Relaxed surfaces of MoO3 (P63cm)

Miller indices refer to the conventional cell with roughly a = 7.3 Å, c = 7.8 Å. A slab's termination, or an adsorbate's site, needn't be the most stable one. Unless it was free, the lattice is the bulk crystal's, which may come from another functional.

A (10-10) slab (12 Mo and 36 O atoms), relaxed in r2SCAN with the first 20 atoms held:
48
Lattice="7.3997 0 0 0 7.7307 0 0 0 27.4428" pbc="T T F"
O 3.726 1.866 11.389
O 3.673 5.731 11.389
Mo 1.993 2.089 11.628
Mo 5.407 5.955 11.628
O 1.869 3.811 11.843
O 5.531 7.677 11.843
O 5.569 3.811 11.909
O 1.831 7.677 11.909
Mo 5.693 2.089 12.123
Mo 1.707 5.955 12.123
O 0.027 1.866 12.363
O 7.373 5.731 12.363
O 2.34 1.866 13.698
O 5.033 1.866 13.744
O 2.366 5.731 13.744
O 5.06 5.731 13.698
Mo 3.414 2.089 15.08
O 3.662 3.811 15.08
Mo 3.986 5.955 15.08
O 3.738 7.677 15.08
O 6.568 1.833 7.323
O 0.832 5.698 7.323
Mo 7.093 2.066 8.898
Mo 0.307 5.932 8.898
O 7.33 3.823 8.969
O 0.07 7.688 8.969
O 1.438 1.875 9.946
O 5.961 5.741 9.946
O 5.774 1.826 10.059
O 1.626 5.692 10.059
O 5.138 1.874 16.366
O 2.262 5.739 16.366
O 2.395 1.854 16.485
O 5.005 5.72 16.485
Mo 5.442 1.993 18.063
Mo 1.958 5.859 18.063
O 7.346 1.747 18.251
O 0.054 5.613 18.251
O 5.543 3.721 18.362
O 1.857 7.586 18.362
O 1.833 3.738 18.463
O 5.567 7.603 18.463
Mo 1.754 1.989 18.696
Mo 5.646 5.854 18.696
O 3.812 1.744 18.769
O 3.588 5.61 18.769
O 1.657 1.832 20.354
O 5.743 5.698 20.354

A (10-10) slab (12 Mo and 36 O atoms), relaxed in r2SCAN with the first 12 atoms held:
48
Lattice="7.3997 0 0 0 7.7307 0 0 0 27.3967" pbc="T T F"
O 6.04 1.866 12.317
O 1.36 5.731 12.317
O 1.333 1.866 12.363
O 6.066 5.731 12.363
Mo 7.114 2.089 13.698
O 7.362 3.811 13.698
Mo 0.286 5.955 13.698
O 0.038 7.677 13.698
O 1.333 1.866 15.034
O 6.066 5.731 15.034
O 6.04 1.866 15.08
O 1.36 5.731 15.08
O 3.737 4 6.581
Mo 3.701 3.902 8.242
O 5.076 2.481 8.661
O 2.495 2.645 8.716
O 2.408 5.349 8.772
O 4.951 5.127 8.965
O 0.083 1.759 9.951
O 0.003 5.915 10.025
Mo 5.785 2.124 10.282
Mo 1.722 5.996 10.316
O 2.021 7.722 10.284
O 5.413 7.673 10.383
Mo 2.005 2.171 10.747
O 5.882 3.774 10.75
Mo 5.353 5.948 10.733
O 1.704 3.876 10.769
O 3.752 2.029 10.967
O 3.648 5.717 11.135
O 3.751 1.852 16.261
O 3.647 5.894 16.43
O 5.696 0.01 16.628
O 1.518 7.639 16.647
Mo 2.047 2.082 16.663
Mo 5.395 6.037 16.65
O 1.987 3.808 17.014
Mo 5.677 2.131 17.08
O 5.378 3.856 17.113
Mo 1.614 5.99 17.114
O 7.397 2.049 17.372
O 7.317 5.624 17.446
O 2.448 1.262 18.432
O 4.991 1.484 18.625
O 2.324 6.346 18.736
O 4.904 6.511 18.68
Mo 3.699 0.037 19.154
O 3.663 0.135 20.815

A (10-10) slab (12 Mo and 36 O atoms), relaxed in r2SCAN with the first 20 atoms held:
48
Lattice="7.3997 0 0 0 7.7307 0 0 0 26.0611" pbc="T T F"
Mo 7.114 2.089 10.981
O 7.362 3.811 10.981
Mo 0.286 5.955 10.981
O 0.038 7.677 10.981
O 1.333 1.866 12.317
O 6.066 5.731 12.317
O 6.04 1.866 12.363
O 1.36 5.731 12.363
O 3.726 1.866 13.698
O 3.673 5.731 13.698
Mo 1.993 2.089 13.938
Mo 5.407 5.955 13.938
O 1.869 3.811 14.153
O 5.569 3.811 14.218
O 1.831 7.677 14.218
O 5.531 7.677 14.153
Mo 5.693 2.089 14.433
Mo 1.707 5.955 14.433
O 0.027 1.866 14.672
O 7.373 5.731 14.672
O 7.367 1.909 7.086
O 0.033 5.774 7.086
O 3.657 1.889 7.517
O 3.743 5.755 7.517
O 1.819 3.827 7.702
O 5.577 3.844 7.668
O 1.823 7.709 7.668
O 5.58 7.692 7.702
Mo 1.666 1.978 7.842
Mo 5.487 1.986 7.781
Mo 5.734 5.844 7.842
Mo 1.913 5.851 7.781
O 1.269 1.91 9.54
O 6.13 5.775 9.54
O 5.869 1.933 9.557
O 1.531 5.798 9.557
O 2.294 1.815 15.975
O 4.985 1.926 16.048
O 5.105 5.68 15.975
O 2.414 5.791 16.048
Mo 3.206 1.911 17.473
Mo 4.194 5.776 17.473
O 3.842 3.748 17.694
O 3.558 7.613 17.694
O 4.408 0.755 18.488
O 2.992 4.62 18.488
O 1.998 2.101 18.606
O 5.402 5.967 18.606

A (11-20) slab (18 Mo and 54 O atoms), relaxed in r2SCAN with the first 25 atoms held:
72
Lattice="7.7307 0 0 0 12.8167 0 0 0 27.0662" pbc="T T F"
Mo 2.089 0 12.064
O 3.811 0 12.312
O 5.731 3.691 12.323
O 5.731 9.126 12.323
O 7.677 0 12.388
O 1.866 3.691 12.376
O 1.866 9.126 12.376
Mo 5.955 0 12.636
O 1.866 1.336 13.683
O 5.731 1.382 13.71
O 5.731 11.435 13.71
O 1.866 11.481 13.683
Mo 5.955 3.452 14.057
Mo 5.955 9.365 14.057
O 3.811 3.171 14.219
O 7.677 3.237 14.181
O 3.811 9.645 14.219
O 7.677 9.58 14.181
Mo 2.089 2.957 14.343
Mo 2.089 9.86 14.343
O 1.866 5.027 14.69
O 5.731 5.073 14.716
O 5.731 7.744 14.716
O 1.866 7.79 14.69
Mo 2.089 6.408 15.764
O 1.713 5.092 7.263
O 1.713 7.725 7.263
O 7.044 6.408 8.137
Mo 2.099 6.408 8.227
O 4.019 6.408 8.223
O 5.629 2.64 8.62
O 5.629 10.177 8.62
Mo 5.646 6.408 9.108
O 1.795 5.085 9.928
O 1.795 7.732 9.928
O 5.703 4.973 10.124
O 5.703 7.844 10.124
Mo 5.971 2.907 10.238
O 0.052 3.07 10.206
O 0.052 9.747 10.206
Mo 5.971 9.91 10.238
O 3.649 3.159 10.334
O 3.649 9.658 10.334
Mo 1.971 3.475 10.661
Mo 1.971 9.341 10.661
O 5.747 1.331 10.996
O 1.855 1.372 10.974
O 1.855 11.444 10.974
O 5.747 11.486 10.996
O 5.682 2.484 15.902
O 5.682 10.333 15.902
O 3.816 6.408 16.005
O 1.884 2.589 16.067
O 7.651 6.408 16.06
O 1.884 10.227 16.067
Mo 5.943 6.408 16.361
O 5.747 5.054 17.489
O 1.817 5.212 17.455
O 1.817 7.605 17.455
O 5.747 7.762 17.489
Mo 5.923 2.979 17.576
Mo 5.923 9.838 17.576
O 7.685 3.204 17.664
O 7.685 9.613 17.664
O 3.822 3.345 17.759
O 3.822 9.471 17.759
Mo 2.059 3.529 17.904
Mo 2.059 9.287 17.904
O 5.684 1.677 18.606
O 5.684 11.14 18.606
O 1.805 3.305 19.548
O 1.805 9.512 19.548

A (21-31) slab (30 Mo and 90 O atoms), relaxed in r2SCAN with the first 50 atoms held:
120
Lattice="10.7014 0 0 -2.0904 14.821 0 0 0 27.6483" pbc="T T F"
O -0.995 7.236 11.595
Mo -0.779 13.539 11.604
O 3.218 2.249 11.815
O 6.245 11.095 11.913
O 1.695 7.042 12.005
O 7.072 7.018 11.994
O 0.637 14.451 12.041
O 7.855 2.922 12.138
O 0.18 11.768 12.235
O 4.393 6.78 12.456
Mo 4.499 0.756 12.581
O 1.834 9.611 12.734
Mo 3.355 8.152 12.849
O 5.992 4.696 12.938
Mo 8.508 8.338 12.938
O -1.683 13.502 13.118
O 5.572 1.991 13.173
O -0.036 5.334 13.244
O -0.863 9.424 13.22
O 4.513 9.399 13.208
O 2.99 14.14 13.424
O 7.148 9.225 13.628
Mo 0.797 10.776 13.558
Mo 5.95 10.963 13.647
Mo 6.896 3.538 13.915
O 4.59 12.056 13.906
O 8.803 7.069 14.127
O 3.218 1.094 14.224
O 1.955 11.838 14.305
O 7.28 11.862 14.317
O 8.312 4.45 14.352
O 2.738 7.742 14.449
O 7.855 1.767 14.547
O -0.724 11.6 14.768
Mo -0.617 5.576 14.892
O 7.419 14.431 15.045
O 0.876 9.516 15.249
Mo -1.761 12.972 15.16
Mo 3.392 13.158 15.249
O 5.992 3.501 15.43
O 0.455 6.811 15.484
O -0.603 14.219 15.52
O 4.721 14.244 15.532
O 5.549 10.154 15.555
O -0.036 4.139 15.736
Mo 8.472 0.775 15.869
O 2.032 14.045 15.94
Mo 2.924 0.962 15.958
O 1.564 2.055 16.217
Mo 1.78 8.358 16.226
O 5.698 12.854 7.024
O 0.872 12.647 7.085
O 5.531 1.722 7.189
O -0.257 2.148 7.482
O 1.669 0.196 8.026
O 3.786 8.548 7.996
O 7.734 14.452 8.247
Mo 6.821 12.896 8.279
Mo 0.812 13.735 8.359
O 7.787 11.29 8.516
O 2.463 14.54 8.584
Mo 0.201 1.276 8.827
Mo 5.243 1.518 8.824
O 3.892 2.616 9.122
O 6.791 2.279 9.463
Mo 4.555 8.555 9.488
O 5.778 9.868 9.545
O 1.382 2.397 9.573
O 0.655 6.127 9.671
O 6.018 12.697 9.812
O 0.242 12.876 9.782
O 5.329 6.913 9.877
O 9.392 1.782 9.978
O 9.348 4.445 10.405
Mo 7.394 10.853 10.364
Mo 8.262 3.128 10.476
O 6.809 4.719 10.458
O -1.61 14.681 10.56
Mo 2.79 3.466 10.686
O 4.05 4.672 10.806
O 3.375 8.741 10.774
O 5.06 0.654 10.902
O 8.564 11.999 10.928
O 8.076 9.374 10.951
Mo 0.375 6.133 11.345
O 1.406 4.273 11.388
Mo 5.898 5.889 11.393
O 8.807 5.923 16.366
O 3.684 11.953 16.487
O 4.309 1.837 16.599
O 9.635 1.863 16.575
O 2.886 6.685 16.742
O 8.249 12.506 16.678
O 3.174 9.45 16.815
O 6.978 1.554 17.054
O 6.183 6.514 17.168
Mo 4.866 10.255 17.157
O 4.41 4.225 17.493
Mo 0.175 3.114 17.648
O 0.861 8.284 17.621
O 6.515 14.439 17.599
O 2.517 0.109 17.749
Mo 5.77 2.708 17.696
Mo 7.606 5.777 17.735
Mo 3.118 5.365 17.931
O 0.459 12.09 17.883
O 1.601 4.349 18.016
O 5.912 11.61 17.984
O 5.48 8.999 18.068
O 6.919 4.045 18.202
O 9.581 4.025 18.265
Mo 6.955 13.07 18.599
Mo -0.078 13.46 18.72
O 0.438 1.914 18.801
O 8.111 6.655 19.081
O 8.724 13.211 19.104
O 5.299 2.055 19.155
O 3.418 6.01 19.447
O 6.186 13.35 20.054
O 0.744 13.489 20.188

A (21-30) slab (30 Mo and 90 O atoms), relaxed in r2SCAN with the first 65 atoms held:
120
Lattice="7.7307 0 0 0 19.5779 0 0 0 30.0379" pbc="T T F"
O 5.731 16.647 11.98
O 1.866 16.657 12.032
O 1.866 8.791 12.134
O 5.731 8.751 12.169
Mo 5.955 4.411 12.333
O 1.866 2.263 12.366
O 5.731 2.313 12.383
O 3.811 4.167 12.545
O 7.677 4.224 12.495
Mo 2.089 3.979 12.707
O 1.866 6.078 12.656
O 5.731 6.128 12.674
O 1.866 19.218 12.87
O 5.731 19.177 12.905
O 5.731 11.311 13.007
O 1.866 11.321 13.059
Mo 2.089 7.637 13.45
Mo 5.955 17.21 13.637
O 3.811 7.684 13.694
O 7.677 17.444 13.718
O 3.811 17.516 13.743
O 7.677 7.698 13.768
Mo 2.089 17.75 13.824
Mo 5.955 7.745 14.012
O 5.731 4.062 14.402
O 1.866 4.072 14.454
O 5.731 15.743 14.591
O 1.866 15.783 14.556
O 1.866 9.255 14.788
O 5.731 9.305 14.805
Mo 5.955 11.403 14.755
O 7.677 11.216 14.917
O 3.811 11.159 14.967
Mo 2.089 10.971 15.129
O 1.866 13.07 15.079
O 5.731 13.12 15.096
O 1.866 6.632 15.293
O 5.731 6.592 15.327
O 5.731 18.303 15.429
O 1.866 18.313 15.482
Mo 2.089 14.629 15.872
Mo 5.955 4.624 16.059
O 7.677 4.859 16.141
O 3.811 14.676 16.116
O 3.811 4.93 16.165
Mo 2.089 5.165 16.247
O 7.677 14.691 16.19
Mo 5.955 14.737 16.434
O 5.731 11.054 16.824
O 1.866 11.064 16.877
O 1.866 3.197 16.979
O 5.731 3.157 17.013
O 1.866 16.247 17.21
O 5.731 16.297 17.227
Mo 5.955 18.396 17.177
O 7.677 18.208 17.339
O 3.811 18.151 17.389
O 1.866 0.484 17.501
O 5.731 0.534 17.518
Mo 2.089 17.963 17.551
O 1.866 13.624 17.715
O 5.731 13.584 17.75
O 1.866 5.727 17.904
O 5.731 5.717 17.851
Mo 2.089 2.044 18.294
O 1.751 14.321 7.186
O 1.679 11.778 7.846
O 5.642 17.005 8.149
O 7.03 13.249 8.358
Mo 2.084 13.285 8.461
O 4.002 13.252 8.492
Mo 5.646 13.408 9.337
O 5.622 9.575 9.585
O 1.797 1.79 9.663
O 1.748 14.941 9.795
Mo 5.936 17.082 9.794
O 7.728 16.944 9.864
O 3.687 16.819 9.985
O 5.709 15.01 10.058
O 1.871 18.683 10.148
O 5.683 18.815 10.187
Mo 1.983 16.639 10.308
O 1.787 12.306 10.437
O 5.729 12.169 10.588
O 5.684 4.324 10.662
Mo 2.081 0.721 10.92
O 0.05 10.308 11.042
O 3.866 0.831 11.097
Mo 5.966 10.153 11.116
O 3.632 10.442 11.125
O 7.583 0.75 11.211
Mo 1.959 10.832 11.403
Mo 5.88 0.731 11.615
O 3.817 2.1 18.536
Mo 5.91 11.57 18.469
O 7.647 2.091 18.593
O 7.685 11.777 18.662
O 3.799 11.916 18.702
Mo 2.034 12.217 18.713
Mo 5.94 2.164 18.89
O 5.683 17.801 19.157
O 1.877 17.935 19.323
O 5.633 10.253 19.473
Mo 5.933 5.762 19.578
O 1.795 3.532 19.707
O 5.759 3.691 19.781
O 3.79 5.458 19.819
O 7.708 5.675 19.779
Mo 2.037 5.242 19.999
O 5.733 1.03 20.231
O 1.833 1.181 20.196
O 5.596 7.293 20.179
O 1.786 12.68 20.31
Mo 5.916 18.575 20.725
O 7.667 18.848 20.766
O 3.834 18.977 20.865
Mo 2.065 19.184 20.939
O 1.822 5.529 21.641
O 5.702 17.45 21.952
O 1.782 19.249 22.594
